Relaxed structures from a DFT study of interstitial H in amorphous Ga-Zn oxide (Ga:Zn = 5:1)

They can include metastable forms and reference structures, such as a clean host or a free molecule. Learned potentials proposed many of the starting structures, and made any amorphous part.

A periodic cell (Ga60HO102Zn12, charge +1), relaxed in r2SCAN:
175
Lattice="12.803 0 0 0 12.803 0 0 0 12.803" pbc="T T T"
O 0.416 2.064 0.089
Zn 11.805 10.63 0.106
Ga 9.549 3.148 0.233
Ga 2.448 9.988 0.277
O 10.057 1.415 0.376
Ga 3.861 7.2 0.373
O 5.326 0.224 0.54
O 7.639 6.372 0.452
O 9.018 11.728 0.626
Ga 2.144 2.204 0.793
O 11.045 4.186 0.802
Ga 6.806 7.987 0.821
O 10.416 9.291 0.852
Ga 7.148 12.455 0.913
O 5.469 4.247 0.95
Ga 5.796 2.105 1.111
O 12.775 7.308 1.056
O 11.9 12.243 1.295
O 2.286 0.384 1.389
O 1.056 10.532 1.38
O 3.875 10.515 1.41
O 8.289 3.603 1.508
Ga 7.055 4.982 1.48
Zn 1.101 5.764 1.639
O 5.119 7.98 1.617
Ga 3.961 12.361 1.56
Ga 8.683 10.098 1.678
O 3.035 6.127 1.848
Ga 10.15 12.65 1.803
Ga 11.388 8.094 1.946
O 7.276 1.271 1.978
O 4.314 2.286 2.176
O 1.871 3.427 2.174
Zn 3.83 4.233 2.218
O 6.965 11.157 2.227
Ga 0.738 12.406 2.2
O 7.934 8.515 2.317
Ga 10.947 4.972 2.48
O 10.227 6.726 2.606
Ga 4.411 9.239 2.814
Ga 8.597 2.342 2.924
Ga 1.119 9.609 3.042
O 9.77 10.985 2.95
O 0.069 1.196 3.129
O 12.642 5.311 3.067
O 7.216 5.766 3.12
O 9.939 1.024 3.177
Ga 8.566 7.109 3.298
O 2.664 8.629 3.273
O 12.299 8.866 3.336
O 4.564 12.626 3.286
O 10.016 3.822 3.499
Ga 1.173 2.612 3.683
Ga 3.289 6.689 3.652
O 1.182 11.388 3.761
Ga 6.112 11.672 3.802
Ga 4.264 1.532 3.859
O 4.365 5.056 3.931
O 4.815 7.682 4.23
O 5.175 10.137 4.264
Ga 11.382 0.912 4.412
Ga 6.196 6.466 4.508
H 11.445 8.998 4.523
O 2.739 2.243 4.609
O 8.099 2.647 4.698
Ga 9.85 10.683 4.742
O 1.889 6.205 4.825
Ga 0.245 5.315 4.851
O 5.361 2.467 4.993
O 7.845 7.348 4.961
O 0.433 3.502 5.135
O 6.696 12.786 5.11
Ga 9.685 3.44 5.265
O 10.776 9.115 5.301
O 10.816 12.109 5.35
Ga 1.446 12.228 5.358
Ga 4.738 4.16 5.535
O 0.096 0.664 5.629
O 8.238 10.519 5.592
O 10.921 2.174 5.71
O 3.071 0.079 5.79
Ga 6.934 1.775 5.849
Ga 4.621 9.083 5.791
O 5.817 5.571 6.068
O 11.953 6.084 6.117
Zn 8.04 8.704 6.264
Ga 3.039 1.988 6.526
Ga 2.117 7.036 6.452
O 0.917 8.445 6.489
O 3.336 10.257 6.534
Ga 12.649 2.307 6.615
O 9.517 4.683 6.556
O 3.836 7.552 6.629
Zn 11.75 8.047 6.636
Ga 7.406 11.849 6.649
O 0.698 11.293 6.812
O 3.54 3.806 6.874
Ga 11.788 12.102 6.916
O 6.084 8.637 6.979
O 8.068 0.746 7.07
O 5.634 11.318 7.203
Ga 3.989 12.084 7.169
O 6.567 3.077 7.256
Ga 1.74 9.867 7.329
Ga 11.149 4.991 7.389
O 1.5 1.801 7.515
Ga 5.468 6.795 7.489
O 4.401 1.193 7.59
Zn 7.923 4.407 7.724
O 12.221 3.587 7.875
O 1.651 6.142 7.971
O 9.138 8.503 7.96
O 12.057 0.653 8.221
O 7.176 6.138 8.193
O 10.867 11.08 8.238
O 7.793 10.949 8.315
Zn 3.136 4.839 8.489
Ga 6.146 10.045 8.51
Ga 5.496 2.316 8.555
O 11.87 7.711 8.612
O 2.811 11.935 8.676
Ga 1.236 0.332 8.75
Ga 8.42 1.276 8.803
O 9.046 3.004 8.805
Ga 9.371 10.179 8.783
O 4.423 6.312 8.956
Ga 0.868 7.439 8.994
Ga 7.958 7.527 9.009
O 10.559 5.341 9.132
O 1.614 9.178 9.064
O 6.704 1.274 9.51
Zn 0.442 3.088 9.458
O 6.545 8.528 9.593
Ga 11.314 12.345 9.633
O 0.338 11.798 9.745
O 9.513 0.246 9.864
O 4.543 3.229 9.883
Ga 10.763 6.983 9.915
Ga 10.17 3.727 10.025
O 2.052 4.097 9.96
O 5.27 10.703 10.076
O 1.494 1.502 10.161
Ga 3.782 11.726 10.273
Ga 1.123 10.344 10.422
O 8.933 7.146 10.516
Ga 3.103 2.224 10.579
Ga 5.134 6.569 10.602
O 9.342 10.236 10.641
O 1.054 6.836 10.724
O 4.238 0.615 10.759
O 11.763 3.226 10.814
O 6.262 5.171 10.982
Ga 6.045 0.83 11.183
Ga 2.033 5.341 11.277
Zn 6.258 9.524 11.294
O 2.602 10.9 11.445
Ga 9.141 11.973 11.426
O 9.127 4.042 11.51
Zn 8.055 5.641 11.483
O 11.129 12.089 11.531
O 11.219 7.493 11.569
Ga 5.103 3.932 11.775
O 3.767 5.715 11.824
O 0.165 9.586 11.755
O 7.332 12.463 11.81
O 5.281 7.843 11.926
Zn 9.541 8.691 11.884
O 6.2 2.42 12.129
Ga 0.203 7.762 12.112
O 3.324 2.875 12.32
Zn 11.833 0.823 12.509
Ga 12.439 3.681 12.49
O 0.942 4.92 12.669
O 7.636 9.338 12.669
O 2.398 8.213 12.757

A periodic cell (Ga60HO102Zn12, charge +1), relaxed in HSE06:
175
Lattice="12.803 0 0 0 12.803 0 0 0 12.803" pbc="T T T"
O 0.413 2.067 0.085
Zn 11.788 10.64 0.099
Ga 9.545 3.157 0.243
Ga 2.446 9.994 0.282
O 10.052 1.427 0.387
Ga 3.857 7.209 0.368
O 7.616 6.366 0.454
O 5.334 0.215 0.559
O 9.02 11.728 0.631
Ga 2.135 2.194 0.787
O 11.045 4.184 0.809
Ga 6.815 7.989 0.836
O 5.47 4.237 0.95
O 10.412 9.295 0.855
Ga 7.154 12.454 0.921
O 12.744 7.306 1.028
Ga 5.803 2.09 1.117
O 11.902 12.248 1.298
O 2.29 0.383 1.394
O 1.066 10.541 1.391
O 3.869 10.522 1.417
O 8.285 3.602 1.517
Ga 7.047 4.976 1.486
Zn 1.097 5.795 1.625
O 5.12 8 1.599
Ga 3.964 12.363 1.573
Ga 8.692 10.105 1.687
Ga 10.153 12.65 1.807
O 3.034 6.136 1.85
Ga 11.384 8.098 1.944
O 7.29 1.269 1.974
O 4.338 2.281 2.189
O 1.886 3.401 2.176
Zn 3.827 4.226 2.214
O 6.978 11.161 2.237
Ga 0.743 12.4 2.203
O 7.951 8.516 2.311
Ga 10.953 4.975 2.483
O 10.229 6.726 2.605
Ga 4.402 9.236 2.81
Ga 8.604 2.335 2.925
Ga 1.124 9.615 3.046
O 9.774 10.993 2.956
O 0.083 1.184 3.143
O 12.646 5.316 3.063
O 7.209 5.778 3.116
O 9.956 1.03 3.174
Ga 8.568 7.106 3.292
O 2.664 8.633 3.277
O 12.307 8.867 3.321
O 4.569 12.626 3.296
O 10.01 3.836 3.5
Ga 1.194 2.595 3.684
Ga 3.296 6.68 3.652
O 1.18 11.388 3.768
Ga 6.109 11.666 3.806
Ga 4.281 1.533 3.864
O 4.341 5.041 3.933
O 4.818 7.673 4.216
O 5.17 10.129 4.261
Ga 11.391 0.912 4.416
Ga 6.206 6.479 4.515
H 11.449 9.009 4.512
O 2.751 2.218 4.615
O 8.113 2.632 4.699
Ga 9.86 10.693 4.746
Ga 0.259 5.311 4.843
O 1.89 6.216 4.827
O 5.369 2.469 5.002
O 7.853 7.352 4.952
O 0.456 3.502 5.122
O 6.7 12.782 5.109
Ga 9.692 3.436 5.258
O 10.79 9.125 5.287
O 10.823 12.116 5.357
Ga 1.443 12.228 5.363
Ga 4.732 4.16 5.53
O 0.097 0.662 5.636
O 8.252 10.528 5.596
O 10.943 2.188 5.695
O 3.066 0.065 5.804
Ga 4.621 9.086 5.793
Ga 6.94 1.775 5.85
O 5.808 5.573 6.057
O 11.958 6.064 6.108
Zn 8.033 8.712 6.26
Ga 2.122 7.049 6.448
Ga 3.046 1.977 6.531
O 0.924 8.451 6.488
Ga 12.67 2.315 6.601
O 9.528 4.665 6.56
O 3.842 7.551 6.614
Zn 11.766 8.032 6.613
O 3.34 10.248 6.556
Ga 7.404 11.852 6.646
O 0.695 11.29 6.811
O 3.546 3.795 6.873
Ga 11.792 12.107 6.923
O 6.081 8.636 6.97
O 8.061 0.746 7.074
O 5.633 11.319 7.203
Ga 3.986 12.079 7.178
O 6.575 3.067 7.265
Ga 1.736 9.87 7.333
Ga 11.157 4.978 7.387
O 1.504 1.79 7.508
Ga 5.468 6.796 7.484
O 4.404 1.187 7.592
Zn 7.926 4.405 7.724
O 12.239 3.585 7.864
O 1.655 6.167 7.967
O 9.128 8.514 7.964
O 12.063 0.644 8.231
O 7.174 6.144 8.179
O 10.864 11.084 8.241
O 7.792 10.954 8.306
Zn 3.119 4.844 8.476
Ga 6.148 10.058 8.511
Ga 5.497 2.308 8.555
O 11.865 7.699 8.597
O 2.811 11.942 8.686
Ga 1.233 0.335 8.755
Ga 8.42 1.28 8.804
O 9.046 3.005 8.826
Ga 9.365 10.188 8.78
O 4.427 6.304 8.946
Ga 0.857 7.445 8.993
Ga 7.945 7.533 8.999
O 10.578 5.333 9.131
O 1.592 9.185 9.064
O 6.707 1.277 9.515
Zn 0.445 3.096 9.464
O 6.548 8.545 9.573
Ga 11.311 12.341 9.634
O 0.337 11.803 9.755
O 9.511 0.243 9.859
O 4.544 3.205 9.892
Ga 10.746 6.986 9.892
Ga 10.169 3.735 10.037
O 2.049 4.115 9.959
O 5.266 10.702 10.073
O 1.506 1.511 10.151
Ga 3.782 11.72 10.277
Ga 1.123 10.35 10.427
O 8.921 7.13 10.493
Ga 3.115 2.205 10.587
Ga 5.096 6.535 10.608
O 9.339 10.248 10.634
O 1.038 6.847 10.726
O 4.247 0.6 10.773
O 11.762 3.238 10.82
O 6.239 5.156 10.99
Ga 6.053 0.828 11.182
Ga 2.015 5.349 11.276
Zn 6.229 9.489 11.287
O 2.603 10.893 11.444
Ga 9.137 11.977 11.42
O 9.13 4.052 11.521
Zn 8.034 5.64 11.482
O 11.198 7.53 11.532
O 11.118 12.099 11.529
Ga 5.1 3.909 11.784
O 3.743 5.716 11.829
O 0.17 9.6 11.766
O 7.341 12.475 11.822
O 5.256 7.825 11.903
Zn 9.52 8.699 11.875
O 6.195 2.406 12.139
Ga 0.17 7.777 12.095
O 3.324 2.861 12.322
Zn 11.818 0.829 12.524
Ga 12.435 3.682 12.497
O 0.937 4.917 12.669
O 7.624 9.324 12.661
O 2.398 8.223 12.773

A periodic cell (Ga60HO102Zn12, charge +1), relaxed in r2SCAN:
175
Lattice="12.803 0 0 0 12.803 0 0 0 12.803" pbc="T T T"
O 2.426 8.192 0.021
O 0.422 2.069 0.073
Zn 11.781 10.619 0.074
Ga 9.565 3.12 0.222
Ga 2.432 9.97 0.271
O 10.07 1.388 0.38
Ga 3.884 7.192 0.404
O 7.636 6.344 0.521
O 5.33 0.211 0.568
O 9.019 11.728 0.645
Ga 2.144 2.193 0.79
O 11.053 4.174 0.782
Ga 6.808 7.963 0.843
O 10.402 9.273 0.825
O 12.633 7.238 0.897
Ga 7.155 12.454 0.935
O 5.453 4.24 0.981
Ga 5.797 2.082 1.135
O 11.915 12.216 1.298
O 2.292 0.374 1.397
O 1.094 10.532 1.428
O 3.886 10.502 1.415
O 8.308 3.572 1.504
Ga 7.053 4.933 1.507
Zn 1.095 5.854 1.586
Ga 3.964 12.344 1.579
O 5.134 7.951 1.66
Ga 8.675 10.079 1.672
Ga 10.168 12.618 1.822
O 3.032 6.112 1.869
Ga 11.368 8.075 1.913
O 7.28 1.257 2.01
O 4.33 2.269 2.208
O 1.892 3.389 2.188
Zn 3.819 4.212 2.245
O 6.982 11.152 2.25
Ga 0.754 12.371 2.212
O 7.942 8.497 2.351
Ga 10.972 4.959 2.46
O 10.228 6.702 2.599
Ga 4.43 9.25 2.811
Ga 8.623 2.322 2.927
O 9.81 10.951 2.934
O 12.67 5.336 3.02
O 0.084 1.159 3.142
Ga 1.146 9.597 3.072
O 9.955 0.994 3.193
O 7.246 5.683 3.155
Ga 8.562 7.055 3.289
O 2.696 8.627 3.31
O 12.344 8.786 3.289
O 4.566 12.601 3.314
O 10.065 3.79 3.484
Ga 3.312 6.69 3.648
Ga 1.195 2.572 3.687
O 1.174 11.367 3.801
Ga 6.133 11.676 3.82
Ga 4.282 1.512 3.885
O 4.442 5.058 3.937
O 4.832 7.665 4.257
O 5.221 10.116 4.277
Ga 11.399 0.9 4.43
H 11.467 8.97 4.45
Ga 6.159 6.374 4.489
O 2.762 2.241 4.629
O 8.13 2.643 4.701
Ga 9.91 10.669 4.722
Ga 0.279 5.29 4.801
O 1.943 6.144 4.816
O 5.386 2.451 5.009
O 7.832 7.273 4.96
O 0.429 3.481 5.109
O 6.717 12.79 5.132
O 10.818 9.099 5.244
Ga 9.718 3.445 5.254
O 10.835 12.096 5.375
Ga 1.456 12.224 5.384
O 8.256 10.562 5.516
Ga 4.759 4.135 5.555
O 0.109 0.661 5.654
O 10.926 2.161 5.724
O 3.08 0.077 5.816
Ga 4.595 9.055 5.778
Ga 6.969 1.78 5.861
O 11.992 6.076 6.045
Zn 7.755 8.818 5.96
O 5.829 5.545 6.1
O 1.034 8.465 6.347
Ga 2.154 6.998 6.432
Ga 3.045 1.989 6.545
O 9.542 4.713 6.514
Zn 11.886 8.046 6.511
Ga 12.649 2.322 6.624
O 3.391 10.267 6.568
O 3.861 7.54 6.655
Ga 7.451 11.864 6.664
O 0.716 11.279 6.836
O 3.553 3.802 6.885
Ga 11.809 12.099 6.944
O 6.079 8.658 6.97
O 8.106 0.749 7.099
Ga 4.019 12.1 7.194
O 6.605 3.083 7.263
Ga 1.775 9.848 7.312
O 5.686 11.378 7.267
Ga 11.166 5.051 7.365
O 1.503 1.822 7.529
Ga 5.486 6.787 7.502
O 4.418 1.207 7.601
Zn 7.958 4.446 7.696
O 12.226 3.633 7.862
O 1.711 6.121 7.959
O 12.075 0.663 8.236
O 7.202 6.177 8.178
O 7.875 10.77 8.195
O 10.892 11.088 8.281
O 12.016 7.681 8.431
O 9.43 8.347 8.442
Zn 3.19 4.827 8.516
Ga 6.163 10.056 8.52
Ga 5.52 2.332 8.558
O 2.839 11.955 8.699
Ga 1.256 0.348 8.769
Ga 8.466 1.346 8.819
O 9.091 3.069 8.79
Ga 9.436 10.164 8.882
O 4.453 6.315 8.982
Ga 0.927 7.405 8.987
O 1.644 9.17 9.048
O 10.508 5.471 9.07
Ga 7.913 7.501 9.146
Zn 0.463 3.132 9.44
O 6.742 1.312 9.521
Ga 10.621 7.255 9.608
O 6.496 8.541 9.6
Ga 11.335 12.376 9.653
O 0.363 11.812 9.766
O 9.533 0.281 9.876
O 4.549 3.24 9.874
Ga 10.192 3.862 10.005
O 2.074 4.118 9.976
O 5.337 10.759 10.098
O 1.5 1.529 10.168
Ga 3.822 11.747 10.29
Ga 1.175 10.354 10.405
Ga 3.113 2.241 10.578
Ga 5.141 6.556 10.639
O 1.066 6.848 10.728
O 8.814 7.098 10.683
O 9.266 10.309 10.71
O 4.263 0.64 10.767
O 11.788 3.337 10.777
O 6.248 5.144 11.016
Ga 6.068 0.862 11.184
O 11.189 7.784 11.244
Ga 2.041 5.36 11.295
Zn 6.253 9.534 11.323
O 2.656 10.885 11.441
O 9.124 3.997 11.501
Ga 9.152 12.04 11.462
O 11.143 12.096 11.54
Zn 8.037 5.577 11.561
Ga 5.085 3.927 11.818
O 3.774 5.721 11.849
O 0.29 9.635 11.822
O 7.349 12.518 11.84
Zn 9.467 8.683 11.862
Ga 0.076 7.795 11.99
O 5.316 7.831 11.962
O 6.202 2.428 12.16
O 3.338 2.871 12.328
Zn 11.858 0.808 12.546
Ga 12.453 3.693 12.471
O 0.985 4.89 12.687
O 7.608 9.353 12.725

A periodic cell (Ga60HO102Zn12, charge +1), relaxed in HSE06:
175
Lattice="12.803 0 0 0 12.803 0 0 0 12.803" pbc="T T T"
O 2.429 8.205 0.034
O 0.419 2.075 0.068
Zn 11.765 10.629 0.062
Ga 9.562 3.13 0.231
Ga 2.438 9.978 0.276
O 10.063 1.401 0.389
Ga 3.879 7.199 0.401
O 7.613 6.339 0.524
O 5.337 0.205 0.585
O 9.022 11.73 0.647
Ga 2.135 2.189 0.785
O 11.053 4.174 0.79
O 10.398 9.275 0.825
O 12.614 7.242 0.881
Ga 6.811 7.966 0.851
Ga 7.161 12.454 0.94
O 5.455 4.231 0.98
Ga 5.805 2.068 1.14
O 11.917 12.219 1.3
O 2.296 0.377 1.4
O 1.106 10.543 1.43
O 3.883 10.512 1.422
O 8.304 3.571 1.512
Ga 7.047 4.928 1.512
Zn 1.09 5.875 1.576
O 5.131 7.97 1.645
Ga 3.967 12.351 1.591
Ga 8.68 10.083 1.672
Ga 10.171 12.61 1.828
O 3.031 6.12 1.873
Ga 11.363 8.078 1.908
O 7.293 1.256 2.005
O 4.355 2.268 2.221
O 1.908 3.368 2.192
Zn 3.822 4.209 2.245
Ga 0.759 12.368 2.213
O 7.952 8.497 2.341
O 6.993 11.158 2.257
Ga 10.975 4.963 2.464
O 10.226 6.703 2.597
Ga 4.419 9.25 2.808
Ga 8.63 2.315 2.926
O 9.809 10.955 2.937
O 12.671 5.342 3.02
O 7.235 5.694 3.15
Ga 1.147 9.603 3.067
O 9.972 0.998 3.188
O 0.098 1.149 3.155
Ga 8.558 7.053 3.28
O 2.692 8.633 3.311
O 12.345 8.795 3.272
O 4.571 12.604 3.322
O 10.059 3.801 3.483
Ga 3.313 6.687 3.649
Ga 1.214 2.557 3.689
O 1.175 11.368 3.801
Ga 6.131 11.67 3.822
Ga 4.3 1.515 3.89
O 4.431 5.054 3.943
O 4.831 7.661 4.246
O 5.214 10.111 4.273
Ga 11.408 0.898 4.433
H 11.47 8.98 4.441
Ga 6.16 6.381 4.492
O 2.773 2.219 4.635
O 8.143 2.625 4.7
Ga 9.917 10.676 4.724
Ga 0.29 5.286 4.796
O 1.942 6.156 4.819
O 7.831 7.282 4.945
O 5.395 2.455 5.016
O 0.452 3.48 5.098
O 6.719 12.784 5.131
Ga 9.723 3.44 5.247
O 10.832 9.108 5.233
O 10.842 12.098 5.38
Ga 1.452 12.222 5.385
O 8.269 10.564 5.519
Ga 4.758 4.135 5.555
O 0.109 0.657 5.66
O 10.948 2.173 5.709
O 3.074 0.063 5.828
Ga 4.595 9.058 5.78
Ga 6.975 1.778 5.862
O 11.994 6.058 6.038
Zn 7.749 8.822 5.955
O 5.825 5.548 6.094
Ga 2.161 7.009 6.432
O 1.039 8.467 6.356
Ga 3.05 1.978 6.549
O 9.551 4.693 6.517
Zn 11.896 8.03 6.496
Ga 12.667 2.329 6.611
O 3.87 7.536 6.642
O 3.395 10.258 6.587
Ga 7.451 11.863 6.661
O 0.712 11.273 6.83
O 3.561 3.791 6.884
Ga 11.814 12.101 6.949
O 6.077 8.659 6.963
O 8.098 0.747 7.104
Ga 4.017 12.094 7.2
O 6.612 3.072 7.269
Ga 1.772 9.851 7.317
O 5.686 11.378 7.268
Ga 11.171 5.04 7.363
O 1.505 1.81 7.521
Ga 5.491 6.79 7.5
O 4.421 1.201 7.601
Zn 7.96 4.444 7.697
O 12.239 3.63 7.852
O 1.718 6.144 7.959
O 12.08 0.653 8.242
O 7.204 6.183 8.171
O 7.878 10.768 8.184
O 10.891 11.091 8.285
O 12.011 7.668 8.422
Zn 3.178 4.831 8.506
O 9.427 8.352 8.453
Ga 6.168 10.066 8.521
Ga 5.52 2.324 8.557
O 2.839 11.961 8.705
Ga 1.253 0.35 8.774
Ga 8.465 1.349 8.82
O 9.089 3.069 8.81
Ga 9.434 10.17 8.883
O 4.46 6.31 8.975
Ga 0.918 7.412 8.988
O 1.625 9.178 9.05
O 10.516 5.466 9.066
Ga 7.909 7.504 9.143
Zn 0.465 3.141 9.445
O 6.744 1.314 9.523
Ga 10.614 7.252 9.595
O 6.505 8.554 9.583
Ga 11.332 12.373 9.653
O 0.364 11.816 9.774
O 9.53 0.279 9.871
O 4.55 3.216 9.88
Ga 10.189 3.871 10.016
O 2.073 4.134 9.975
O 5.329 10.752 10.094
O 1.512 1.539 10.156
Ga 3.82 11.74 10.291
Ga 1.17 10.357 10.411
Ga 3.125 2.223 10.584
Ga 5.11 6.528 10.645
O 1.054 6.86 10.73
O 8.805 7.087 10.673
O 9.267 10.319 10.706
O 4.27 0.624 10.779
O 11.787 3.355 10.781
O 6.227 5.131 11.025
Ga 6.075 0.86 11.182
O 11.173 7.796 11.224
Ga 2.026 5.368 11.293
Zn 6.23 9.505 11.315
O 2.654 10.878 11.439
O 9.129 4.01 11.513
Ga 9.149 12.044 11.457
O 11.135 12.108 11.537
Zn 8.018 5.579 11.561
Ga 5.082 3.906 11.828
O 0.279 9.638 11.822
O 7.356 12.527 11.848
O 3.753 5.725 11.854
O 5.298 7.817 11.945
Zn 9.451 8.686 11.851
Ga 0.049 7.804 11.978
O 6.196 2.415 12.168
O 3.338 2.859 12.329
Ga 12.449 3.698 12.475
Zn 11.842 0.817 12.564
O 0.978 4.893 12.686
O 7.597 9.345 12.719

A periodic cell (Ga60HO102Zn12, charge +1), relaxed in r2SCAN:
175
Lattice="12.803 0 0 0 12.803 0 0 0 12.803" pbc="T T T"
O 0.427 2.083 0.105
Zn 11.833 10.63 0.115
Ga 9.562 3.13 0.265
Ga 2.451 9.979 0.272
O 10.099 1.406 0.411
O 7.681 6.365 0.449
Ga 3.908 7.208 0.358
O 5.359 0.224 0.574
O 9.046 11.734 0.665
Ga 2.165 2.195 0.782
O 11.054 4.2 0.783
Ga 6.857 7.983 0.827
O 10.464 9.29 0.885
O 5.518 4.242 0.951
Ga 7.174 12.461 0.958
Ga 5.854 2.113 1.131
O 0.013 7.355 1.061
O 11.927 12.243 1.31
O 2.299 0.372 1.385
O 1.052 10.493 1.399
O 3.874 10.521 1.411
Ga 7.097 4.985 1.489
O 8.334 3.609 1.557
Zn 1.157 5.799 1.598
O 5.161 7.999 1.604
Ga 3.983 12.366 1.583
Ga 8.716 10.103 1.703
O 3.091 6.116 1.819
Ga 10.184 12.687 1.815
O 7.326 1.284 2.016
Ga 11.43 8.099 1.983
O 4.371 2.28 2.19
O 1.931 3.399 2.177
Zn 3.875 4.218 2.214
Ga 0.758 12.392 2.217
O 7.982 8.509 2.324
O 6.997 11.157 2.269
Ga 10.992 4.974 2.47
O 10.284 6.737 2.661
Ga 4.451 9.244 2.815
Ga 8.646 2.38 2.997
O 12.711 5.28 2.987
O 9.82 10.977 2.974
O 7.269 5.767 3.127
Ga 1.169 9.593 3.062
O 9.972 1.041 3.21
O 0.112 1.162 3.172
Ga 8.602 7.112 3.325
O 2.708 8.614 3.255
O 4.577 12.621 3.313
O 10.086 3.848 3.533
O 12.392 8.74 3.453
Ga 3.362 6.681 3.613
Ga 1.253 2.556 3.674
O 1.189 11.369 3.776
Ga 6.136 11.676 3.84
Ga 4.354 1.541 3.878
O 4.458 5.063 3.908
O 4.857 7.692 4.208
O 5.167 10.152 4.288
Ga 11.39 0.955 4.465
Ga 6.216 6.456 4.5
O 2.818 2.242 4.618
O 8.186 2.723 4.77
Ga 0.34 5.235 4.764
O 1.977 6.141 4.763
Ga 9.794 10.754 4.766
O 5.443 2.51 4.985
O 7.85 7.367 4.97
O 6.672 0.046 5.119
O 0.501 3.456 5.105
Ga 9.769 3.58 5.332
Zn 12.136 8.055 5.316
Ga 1.399 12.237 5.373
O 10.779 12.154 5.391
Ga 4.778 4.172 5.536
O 8.137 10.576 5.547
O 10.556 9.18 5.554
O 0.075 0.689 5.694
O 3.01 0.084 5.842
O 10.944 2.24 5.751
Ga 4.61 9.105 5.812
Ga 6.995 1.836 5.879
O 12.011 6.149 5.851
O 5.852 5.582 6.075
O 1.022 8.434 6.233
Zn 7.938 8.759 6.243
Ga 2.18 7.001 6.383
Ga 3.026 2.005 6.543
H 10.254 9.043 6.472
Ga 12.641 2.424 6.643
O 9.634 4.844 6.603
O 3.881 7.54 6.606
O 3.318 10.25 6.593
Ga 7.352 11.89 6.655
O 0.63 11.258 6.781
O 3.564 3.821 6.86
O 6.07 8.674 7.005
Ga 11.772 12.158 6.952
O 8.078 0.747 7.074
Ga 1.664 9.821 7.248
O 5.601 11.337 7.217
Ga 3.949 12.091 7.2
O 6.612 3.115 7.296
O 1.479 1.874 7.547
Ga 11.269 5.37 7.47
Ga 5.511 6.801 7.492
O 4.392 1.216 7.598
O 12.286 3.819 7.835
Zn 8.042 4.44 7.761
O 1.711 6.128 7.899
O 9.113 8.6 7.943
O 7.216 6.174 8.202
O 12.053 0.7 8.275
O 7.771 11.022 8.333
O 10.85 11.125 8.269
Zn 3.185 4.851 8.477
O 11.829 7.085 8.512
Ga 6.142 10.083 8.536
Ga 5.519 2.322 8.556
O 2.786 11.973 8.71
Ga 1.221 0.386 8.791
Ga 8.393 1.218 8.825
O 9.039 2.919 8.787
Ga 9.34 10.247 8.82
Ga 0.803 7.314 8.936
O 4.458 6.327 8.955
Ga 8.001 7.565 9.015
O 1.378 9.125 8.959
O 10.277 5.249 9.179
Zn 0.459 3.179 9.413
O 6.672 1.217 9.517
O 6.595 8.58 9.601
Ga 11.318 12.367 9.669
O 0.341 11.82 9.767
O 9.512 0.247 9.914
O 4.568 3.223 9.895
O 2.09 4.131 9.945
Ga 10.135 3.626 10.029
Ga 10.737 6.799 10.006
O 5.268 10.723 10.105
O 1.485 1.56 10.185
Ga 3.767 11.735 10.293
Ga 1.098 10.316 10.37
Ga 3.115 2.24 10.585
Ga 5.171 6.556 10.602
O 8.924 7.182 10.564
O 1.103 6.857 10.702
O 9.349 10.255 10.672
O 4.219 0.612 10.817
O 11.78 3.242 10.792
O 6.291 5.154 10.978
Ga 6.04 0.805 11.21
Ga 2.072 5.36 11.271
Zn 6.289 9.537 11.309
O 2.587 10.837 11.407
O 9.097 3.962 11.528
Zn 8.085 5.611 11.475
Ga 9.154 11.98 11.472
O 11.255 7.488 11.564
O 11.146 12.093 11.562
O 0.173 9.586 11.746
Ga 5.137 3.918 11.778
O 3.804 5.719 11.822
O 5.324 7.839 11.916
Zn 9.566 8.695 11.892
O 7.347 12.46 11.851
O 6.225 2.403 12.138
Ga 0.243 7.766 12.101
O 3.341 2.893 12.325
Zn 11.874 0.82 12.522
Ga 12.451 3.693 12.471
O 0.951 4.942 12.645
O 7.669 9.352 12.693
O 2.425 8.201 12.758
